Relaxed point defects in Sr5W3O14 (Cc)

Each is one defect in a periodic cell, named by the atoms that it adds and removes. Nearby atoms may have rearranged, and its site needn't be the most stable one. Unless it was free, the lattice is the bulk crystal's, which may come from another functional.

W in place of one Sr atom (O56Sr19W13, charge +4), loosely relaxed in r2SCAN:
88
Lattice="0 -10.7264 0 10.821 0 0.0109 -0.0101 0 10.8765" pbc="T T T"
Sr 10.809 -10.622 0.048
W 10.8 -5.923 0.186
Sr 2.871 -8.094 0.449
Sr 2.414 -2.883 0.405
Sr 8.338 -2.876 0.357
Sr 5.46 -0.145 0.513
Sr 7.923 -8.089 0.57
O 5.435 -7.568 1.122
O 0.025 -2.125 1.282
O 1.299 -6.358 1.536
O 3.595 -4.865 1.483
O 7.253 -4.831 1.482
O 1.704 -9.958 1.623
O 9.486 -6.342 1.578
O 9.174 -9.931 1.68
O 3.617 -1.229 1.806
O 7.284 -1.233 1.845
O 4.074 -9.361 2.549
O 6.72 -9.379 2.574
O 1.372 -3.891 2.65
O 9.434 -3.913 2.68
W 5.265 -8.049 2.945
W 8.042 -10.648 3.006
W 8.096 -5.371 3.024
W 2.601 -5.186 2.993
W 2.628 -0.105 3.007
Sr 0.028 -7.975 3.092
W 10.657 -2.625 3.081
Sr 5.435 -2.362 3.16
O 6.901 -6.783 3.29
O 3.992 -6.737 3.299
O 1.372 -1.361 3.495
O 9.456 -1.321 3.527
O 3.606 -4.156 4.128
O 7.231 -4.2 4.134
O 1.857 -9.558 4.182
O 9.006 -9.559 4.225
O 1.624 -6.225 4.223
O 9.29 -6.193 4.249
O 3.85 -0.761 4.36
O 7.03 -0.783 4.404
O 5.444 -8.308 4.821
O 0.083 -3.025 4.933
Sr 5.399 -5.435 5.288
Sr 10.809 -0.085 5.355
Sr 7.981 -7.929 5.589
Sr 2.791 -7.965 5.658
Sr 2.661 -2.487 5.761
Sr 7.991 -2.584 5.926
Sr 5.417 -10.647 6.001
Sr 0.031 -5.288 5.971
O 0.089 -8.529 6.417
O 5.476 -3.273 6.7
O 3.723 -5.97 6.951
O 7.126 -5.967 6.959
O 9.205 -0.775 7.096
O 1.633 -0.641 7.12
O 3.661 -9.526 7.299
O 7.243 -9.53 7.277
O 9.193 -4.172 7.535
O 1.755 -4.087 7.535
O 9.498 -6.795 7.892
O 1.368 -6.749 7.901
O 4.023 -1.389 8.027
O 6.729 -1.377 7.994
W 10.717 -8.138 8.154
W 2.694 -5.503 8.33
Sr 0.023 -2.356 8.309
W 8.015 -5.367 8.396
W 8.019 -0.111 8.436
W 2.626 -10.56 8.524
W 5.207 -2.697 8.469
O 9.57 -9.387 8.742
Sr 5.483 -8.297 8.658
O 1.375 -9.214 8.947
O 6.856 -4.059 8.92
O 3.964 -4.014 8.97
O 7.298 -6.624 9.576
O 3.617 -6.543 9.571
O 1.832 -1.107 9.673
O 9.032 -1.148 9.658
O 3.835 -9.915 9.844
O 7.122 -9.917 9.84
O 1.302 -4.996 10.14
O 10.75 -7.494 10.233
O 9.47 -4.963 10.167
O 5.556 -2.351 10.251
Sr 5.425 -5.265 10.808

W in place of one Sr atom (O56Sr19W13, charge +3, atomic moments summing to 0.9 μB), loosely relaxed in r2SCAN:
88
Lattice="0 -10.7264 0 10.821 0 0.0109 -0.0101 0 10.8765" pbc="T T T"
Sr 10.808 -10.601 0.037
W 10.797 -5.932 0.193
Sr 2.404 -2.889 0.424
Sr 8.349 -2.87 0.386
Sr 2.917 -8.074 0.531
Sr 7.918 -8.085 0.578
Sr 5.445 -0.118 0.552
O 5.451 -7.569 1.12
O 0.02 -2.117 1.27
O 1.297 -6.37 1.528
O 3.579 -4.87 1.453
O 7.245 -4.855 1.466
O 1.708 -9.967 1.603
O 9.494 -6.351 1.568
O 9.168 -9.93 1.659
O 3.612 -1.256 1.812
O 7.266 -1.234 1.842
O 4.098 -9.393 2.549
O 6.752 -9.383 2.599
O 1.378 -3.91 2.673
O 9.408 -3.899 2.689
W 8.128 -10.722 3.027
W 5.369 -8.066 2.955
W 2.662 -5.263 2.998
W 8.115 -5.3 3.023
W 2.671 -0.061 2.993
Sr 0.005 -7.947 3.109
W 10.765 -2.669 3.061
Sr 5.431 -2.358 3.189
O 3.96 -6.77 3.282
O 6.848 -6.743 3.327
O 1.388 -1.339 3.493
O 9.475 -1.314 3.505
O 3.641 -4.154 4.126
O 7.185 -4.152 4.136
O 1.83 -9.542 4.162
O 9.031 -9.532 4.217
O 1.594 -6.204 4.254
O 9.25 -6.189 4.263
O 3.842 -0.753 4.377
O 7.031 -0.762 4.415
O 5.414 -8.334 4.847
O 0.051 -3.015 4.949
Sr 5.413 -5.421 5.274
Sr 10.812 -0.091 5.333
Sr 2.845 -7.966 5.579
Sr 7.941 -7.939 5.562
Sr 2.624 -2.493 5.693
Sr 8.037 -2.566 5.878
Sr 5.407 -10.681 6.018
Sr 0.002 -5.299 5.973
O 0.061 -8.536 6.41
O 5.488 -3.273 6.713
O 3.732 -5.99 6.96
O 7.138 -5.954 6.963
O 9.205 -0.75 7.095
O 1.637 -0.651 7.108
O 3.647 -9.513 7.297
O 7.226 -9.528 7.282
O 9.185 -4.152 7.548
O 1.757 -4.098 7.516
O 1.363 -6.755 7.896
O 9.501 -6.78 7.898
O 4.029 -1.381 8.019
O 6.734 -1.381 7.998
W 10.704 -8.14 8.141
W 2.691 -5.511 8.328
Sr 0.029 -2.358 8.293
W 8.016 -5.359 8.41
W 8.014 -0.109 8.437
W 2.622 -10.563 8.515
W 5.201 -2.693 8.474
Sr 5.471 -8.301 8.671
O 9.55 -9.375 8.753
O 1.355 -9.229 8.924
O 6.849 -4.059 8.946
O 3.957 -4.016 8.965
O 7.284 -6.633 9.567
O 3.602 -6.55 9.578
O 9.033 -1.151 9.657
O 1.825 -1.112 9.667
O 3.816 -9.914 9.843
O 7.114 -9.926 9.848
O 1.29 -4.979 10.138
O 10.758 -7.51 10.237
O 9.452 -4.973 10.159
O 5.537 -2.331 10.253
Sr 5.418 -5.275 10.81

One Sr vacancy (O112Sr39W24, charge -2), relaxed in r2SCAN:
175
Lattice="-10.821 -10.7264 -0.0109 10.821 -10.7264 0.0109 -0.0101 -10.7264 10.8765" pbc="T T T"
Sr -0.009 -21.453 0.029
Sr -5.393 -16.077 0.004
Sr 5.373 -16.078 0.023
Sr -2.751 -13.552 0.211
Sr 8.006 -13.553 0.208
Sr 2.602 -8.187 0.179
Sr 2.59 -18.979 0.289
Sr -8.222 -13.549 0.409
Sr 2.584 -13.533 0.386
Sr -2.797 -8.18 0.374
Sr -2.767 -18.974 0.465
Sr -5.373 -10.722 0.564
Sr 5.374 -10.721 0.578
Sr -0.004 -5.352 0.58
Sr 0.011 -16.219 0.726
O 0.097 -12.877 1.205
O 5.518 -7.553 1.223
O -5.297 -7.548 1.204
O 0.089 -2.209 1.215
O -1.732 -20.956 1.62
O 1.792 -20.963 1.569
O -7.047 -15.414 1.629
O 7.095 -15.425 1.622
O 1.604 -9.961 1.633
O -1.56 -9.946 1.646
O -2.036 -17.095 1.733
O -3.918 -15.148 1.681
O 3.934 -15.131 1.691
O 2.104 -17.147 1.774
O -7.045 -11.993 1.796
O 7.104 -12.018 1.802
O -3.518 -11.891 1.814
O 3.586 -11.869 1.819
O -1.737 -6.579 1.819
O 1.804 -6.599 1.819
O 1.387 -14.66 2.512
O -1.414 -14.64 2.5
O -6.722 -9.378 2.503
O 6.707 -9.402 2.507
O -4.016 -9.325 2.502
O 4.006 -9.323 2.511
O -1.345 -4.02 2.512
O 1.344 -4.019 2.506
W -0.182 -24.154 3.014
W 2.707 -21.641 3.03
W -2.892 -21.454 2.98
W -5.607 -18.771 2.998
W 5.249 -18.771 3.009
W 8.062 -16.21 3.037
W -2.893 -16.087 3.023
W -8.227 -16.029 2.972
W 2.708 -15.901 2.985
Sr -5.374 -13.398 3.002
W -0.182 -13.388 2.992
Sr 5.44 -13.406 3.015
W 2.594 -10.787 3.032
W -2.759 -10.606 2.977
Sr 0.035 -8.037 3.011
O -1.412 -22.9 3.506
O 1.385 -22.882 3.5
O -6.816 -17.494 3.497
O 6.805 -17.491 3.51
O -4.117 -17.411 3.502
O 4.1 -17.436 3.502
O -1.345 -12.069 3.495
O 1.342 -12.07 3.506
O 2.103 -20.393 4.239
O -7.242 -14.946 4.188
O 7.305 -14.923 4.198
O -3.715 -14.795 4.211
O 3.772 -14.821 4.212
O -1.744 -9.51 4.189
O 1.806 -9.489 4.193
O -2.038 -20.443 4.269
O -6.894 -11.685 4.319
O 6.906 -11.668 4.332
O -1.736 -16.592 4.384
O 1.793 -16.582 4.444
O -3.73 -11.4 4.388
O 3.772 -11.41 4.377
O -1.564 -6.149 4.362
O 1.6 -6.136 4.378
O 0.093 -24.669 4.8
O -5.303 -19.264 4.784
O 5.52 -19.27 4.802
O 0.086 -13.885 4.79
Sr 0.005 -21.32 5.282
Sr -5.452 -16.093 5.431
Sr 5.443 -16.093 5.443
Sr -0.008 -10.737 5.428
Sr -2.779 -18.568 5.538
Sr 2.572 -24.008 5.629
Sr 8.014 -18.635 5.643
Sr 2.588 -13.268 5.596
Sr 2.588 -18.563 5.729
Sr -2.751 -23.99 5.795
Sr -8.221 -18.628 5.827
Sr -2.817 -13.262 5.811
Sr -0.017 -26.852 6.043
Sr -5.398 -21.465 5.99
Sr 5.368 -21.464 5.995
Sr -0.016 -16.094 5.975
O 0.118 -19.216 6.623
O -5.324 -13.915 6.665
O 5.583 -13.925 6.684
O 0.109 -8.553 6.677
O -1.562 -22.133 7.034
O 1.613 -22.14 7.023
O -7.014 -16.839 7.126
O -3.777 -16.815 7.062
O 3.823 -16.815 7.089
O 7.064 -16.841 7.122
O -1.607 -11.458 7.088
O 1.648 -11.461 7.071
O -3.557 -20.217 7.214
O 3.602 -20.235 7.223
O -1.771 -25.64 7.301
O 1.817 -25.627 7.299
O -7.183 -20.278 7.256
O 7.229 -20.258 7.272
O -1.782 -14.893 7.263
O 1.832 -14.869 7.265
O -4.025 -22.809 7.907
O 4.013 -22.832 7.932
O -1.375 -17.449 7.94
O 1.365 -17.44 7.945
O -4.072 -12.103 7.945
O 4.061 -12.114 7.948
O -9.472 -17.479 7.964
O 9.461 -17.489 7.991
W -5.566 -24.133 8.436
W 5.192 -24.134 8.448
W 8.01 -21.555 8.43
W -2.772 -21.522 8.36
W 2.596 -21.339 8.421
Sr -5.377 -18.784 8.445
W -0.182 -18.745 8.419
W 2.628 -16.166 8.414
W -0.183 -29.523 8.466
W 2.596 -26.927 8.47
W -2.773 -26.745 8.52
Sr 0.025 -24.153 8.46
W -8.193 -21.374 8.467
Sr 5.443 -18.779 8.461
W -2.81 -15.985 8.461
Sr 0.033 -13.421 8.456
O -9.457 -20.101 8.936
O -1.36 -20.053 8.902
O 1.349 -20.063 8.918
O -4.072 -14.712 8.935
O 4.06 -14.701 8.943
O -4.026 -25.458 8.973
O 4.011 -25.437 8.96
O 9.445 -20.093 8.953
O -1.777 -22.628 9.583
O 1.821 -22.643 9.589
O -3.587 -17.285 9.618
O 3.63 -17.263 9.627
O -1.79 -11.922 9.62
O 1.839 -11.949 9.624
O -7.227 -17.305 9.662
O 7.267 -17.325 9.675
O -1.562 -26.127 9.848
O -6.997 -20.718 9.794
O -3.761 -20.692 9.766
O 3.808 -20.696 9.757
O 7.04 -20.717 9.826
O -1.606 -15.348 9.794
O 1.644 -15.344 9.816
O 1.606 -26.116 9.863
O -5.246 -23.615 10.201
O 5.491 -23.626 10.221
O 0.103 -18.262 10.209
O 0.11 -29.052 10.264
Sr -0.021 -21.417 10.84

La in place of one Sr atom (LaO56Sr19W12, charge +1), loosely relaxed in r2SCAN:
88
Lattice="0 -10.7264 0 10.821 0 0.0109 -0.0101 0 10.8765" pbc="T T T"
Sr 2.641 -8.175 0.176
Sr 8.037 -2.85 0.16
Sr 8.025 -8.171 0.331
Sr 2.64 -2.851 0.343
Sr 0.001 -5.345 0.576
Sr 5.411 -0.014 0.605
O 5.536 -7.592 1.172
O 0.116 -2.25 1.159
O 1.534 -9.873 1.638
O 3.844 -4.66 1.614
O 7.066 -4.667 1.606
O 9.328 -9.865 1.651
O 7.329 -1.189 1.848
O 3.571 -1.147 1.84
O 1.8 -6.602 1.865
O 9.096 -6.595 1.859
O 6.808 -9.36 2.491
O 4.005 -9.317 2.484
O 1.388 -3.994 2.494
O 9.453 -3.991 2.539
La 0.02 -8.283 2.816
Sr 5.462 -2.994 2.756
W 8.065 -10.617 2.973
W 5.233 -8.043 2.975
W 8.051 -5.476 3.046
W 2.626 -5.275 2.978
W 10.651 -2.683 2.981
W 2.599 -0.054 3.02
O 1.358 -1.345 3.437
O 9.502 -1.345 3.44
O 6.788 -6.755 3.466
O 4.078 -6.726 3.457
O 9.179 -9.46 4.138
O 1.675 -9.443 4.138
O 3.675 -4.145 4.132
O 7.22 -4.165 4.157
O 9.209 -6.083 4.389
O 1.727 -6.044 4.419
O 3.695 -0.53 4.424
O 7.201 -0.567 4.451
O 5.529 -8.572 4.742
O 0.146 -3.157 4.754
Sr 5.38 -5.384 5.443
Sr 10.804 -0.055 5.475
Sr 8.026 -7.929 5.643
Sr 2.629 -2.534 5.612
Sr 2.559 -7.948 5.851
Sr 7.956 -2.558 5.862
Sr 0.004 -5.361 6.001
Sr 5.407 -0.009 6.038
O 0.101 -8.582 6.693
O 5.481 -3.161 6.666
O 7.097 -6.046 7.019
O 3.788 -6.118 7.071
O 1.7 -0.699 7.055
O 9.174 -0.728 7.084
O 1.842 -4.156 7.24
O 3.668 -9.535 7.285
O 7.214 -9.521 7.288
O 9.08 -4.162 7.254
O 1.341 -6.736 7.961
O 9.46 -6.745 7.959
O 4.064 -1.367 8.022
O 6.755 -1.38 8.002
W 2.613 -5.462 8.398
W 8.043 -5.268 8.442
W 8.02 -0.092 8.436
W 2.629 -10.626 8.483
Sr 5.415 -8.142 8.515
W 10.632 -8.048 8.47
Sr 0.038 -2.799 8.516
W 5.228 -2.688 8.469
O 9.431 -9.347 8.948
O 4.035 -3.996 8.911
O 6.79 -3.982 8.913
O 1.372 -9.348 8.952
O 7.251 -6.563 9.58
O 3.621 -6.542 9.611
O 1.852 -1.204 9.62
O 9.036 -1.193 9.626
O 3.835 -9.971 9.821
O 7.03 -10.003 9.844
O 1.618 -4.619 9.794
O 9.247 -4.614 9.785
O 0.081 -7.583 10.27
O 5.483 -2.279 10.314
Sr 5.413 -5.379 10.8
Sr -0.008 -0.025 10.809

La in place of one Sr atom (LaO56Sr19W12, charge -1), loosely relaxed in r2SCAN:
88
Lattice="0 -10.7264 0 10.821 0 0.0109 -0.0101 0 10.8765" pbc="T T T"
Sr 2.772 -8.174 0.319
Sr 8.151 -2.856 0.294
Sr 7.958 -8.171 0.398
Sr 2.579 -2.85 0.399
Sr 0.019 -5.364 0.623
Sr 5.418 -0.025 0.66
O 5.433 -7.646 1.095
O 0.037 -2.276 1.096
O 1.524 -9.922 1.602
O 9.29 -9.897 1.614
O 3.81 -4.67 1.567
O 7.03 -4.71 1.56
O 1.728 -6.638 1.905
O 9.111 -6.648 1.871
O 3.599 -1.216 1.87
O 7.229 -1.225 1.877
O 3.996 -9.364 2.487
O 6.818 -9.365 2.528
O 1.401 -4.007 2.53
O 9.434 -4.026 2.494
Sr 5.433 -3.006 2.698
La 0 -8.307 2.764
W 2.679 -10.709 2.997
W 8.125 -10.702 3.002
W 5.372 -8.033 2.968
W 8.128 -5.375 3.005
W 2.698 -5.342 3.01
W 10.78 -2.67 2.97
O 4.038 -6.734 3.405
O 6.778 -6.718 3.425
O 9.452 -1.352 3.408
O 1.349 -1.321 3.421
O 1.661 -9.396 4.113
O 9.235 -9.399 4.132
O 3.739 -4.087 4.121
O 7.189 -4.107 4.123
O 9.137 -6.055 4.43
O 1.753 -5.944 4.499
O 3.629 -0.527 4.485
O 7.22 -0.467 4.532
O 5.42 -8.572 4.765
O 0.014 -3.173 4.771
Sr 5.42 -5.342 5.406
Sr 0.015 -0.003 5.436
Sr 7.91 -7.965 5.532
Sr 2.511 -2.575 5.513
Sr 2.692 -7.925 5.739
Sr 8.094 -2.537 5.742
Sr 10.783 -5.406 6.041
Sr 5.373 -0.047 6.06
O 0.159 -8.569 6.71
O 5.554 -3.165 6.691
O 3.783 -6.033 7.044
O 7.132 -6.041 7.012
O 1.717 -0.706 7.053
O 9.181 -0.663 7.072
O 1.789 -4.142 7.245
O 3.658 -9.515 7.303
O 7.178 -9.509 7.289
O 9.066 -4.135 7.278
O 1.35 -6.729 7.955
O 9.481 -6.733 7.982
O 4.081 -1.363 8.018
O 6.764 -1.368 7.995
W 2.609 -5.452 8.387
W 8.019 -0.084 8.428
W 2.624 -10.63 8.485
W 10.647 -8.045 8.477
W 8.04 -5.268 8.453
W 5.242 -2.686 8.474
Sr 5.43 -8.239 8.602
Sr 0.042 -2.863 8.573
O 9.431 -9.339 8.947
O 4.032 -3.988 8.911
O 6.789 -3.999 8.948
O 1.369 -9.369 8.963
O 3.589 -6.558 9.592
O 7.247 -6.578 9.582
O 1.848 -1.216 9.623
O 9.005 -1.196 9.622
O 3.845 -9.997 9.831
O 7.012 -9.98 9.839
O 1.61 -4.602 9.795
O 9.262 -4.636 9.8
O 0.122 -7.591 10.267
O 5.513 -2.273 10.304
Sr 5.392 -5.373 10.761
Sr 10.803 -0.007 10.79

La in place of one Sr atom (LaO56Sr19W12, atomic moments summing to 0.9 μB), loosely relaxed in r2SCAN:
88
Lattice="0 -10.7264 0 10.821 0 0.0109 -0.0101 0 10.8765" pbc="T T T"
Sr 8.109 -2.856 0.245
Sr 2.72 -8.177 0.265
Sr 8.001 -8.171 0.357
Sr 2.618 -2.851 0.367
Sr 0.016 -5.353 0.609
Sr 5.416 -0.008 0.65
O 5.453 -7.665 1.1
O 0.052 -2.293 1.101
O 1.52 -9.901 1.618
O 9.309 -9.882 1.629
O 3.83 -4.669 1.584
O 7.036 -4.702 1.574
O 1.763 -6.616 1.89
O 9.103 -6.623 1.861
O 3.586 -1.186 1.865
O 7.265 -1.202 1.867
O 6.823 -9.357 2.512
O 4.001 -9.343 2.502
O 1.404 -3.995 2.513
O 9.444 -4.01 2.516
Sr 5.44 -3.012 2.71
La 0 -8.301 2.775
W 2.683 -10.697 2.999
W 8.102 -10.669 2.992
W 5.355 -7.997 2.974
W 8.14 -5.37 3.005
W 2.667 -5.312 2.995
W 10.764 -2.636 2.975
O 4.061 -6.727 3.42
O 6.773 -6.727 3.421
O 1.344 -1.322 3.413
O 9.471 -1.341 3.413
O 1.665 -9.413 4.125
O 9.21 -9.427 4.133
O 3.713 -4.113 4.12
O 7.205 -4.132 4.133
O 9.151 -6.085 4.41
O 1.742 -5.981 4.464
O 3.637 -0.541 4.469
O 7.206 -0.507 4.497
O 5.454 -8.599 4.742
O 0.053 -3.188 4.754
Sr 5.412 -5.339 5.431
Sr 2.534 -2.57 5.549
Sr 0.007 -0.015 5.457
Sr 7.929 -7.959 5.569
Sr 2.644 -7.929 5.789
Sr 8.041 -2.543 5.795
Sr 10.788 -5.397 6.03
Sr 5.378 -0.047 6.055
O 0.134 -8.573 6.708
O 5.526 -3.154 6.683
O 3.767 -6.037 7.033
O 7.149 -6.021 6.993
O 1.717 -0.706 7.053
O 9.168 -0.674 7.069
O 1.785 -4.149 7.248
O 3.662 -9.523 7.3
O 7.175 -9.517 7.29
O 9.083 -4.134 7.279
O 1.349 -6.739 7.963
O 9.482 -6.73 7.99
O 4.078 -1.362 8.033
O 6.764 -1.378 8.007
W 2.607 -5.457 8.389
W 8.045 -5.265 8.45
W 8.018 -0.087 8.432
W 2.625 -10.632 8.487
W 10.642 -8.047 8.481
W 5.238 -2.687 8.48
Sr 5.424 -8.258 8.619
Sr 0.044 -2.86 8.578
O 9.425 -9.339 8.948
O 4.031 -3.992 8.908
O 6.789 -3.994 8.939
O 1.369 -9.364 8.963
O 3.603 -6.56 9.584
O 7.244 -6.576 9.566
O 1.849 -1.213 9.624
O 9.014 -1.193 9.624
O 3.841 -9.991 9.834
O 7.013 -9.986 9.843
O 1.617 -4.609 9.8
O 9.254 -4.629 9.803
O 0.105 -7.6 10.282
O 5.495 -2.282 10.32
Sr 5.398 -5.386 10.766
Sr 10.808 -0.016 10.798
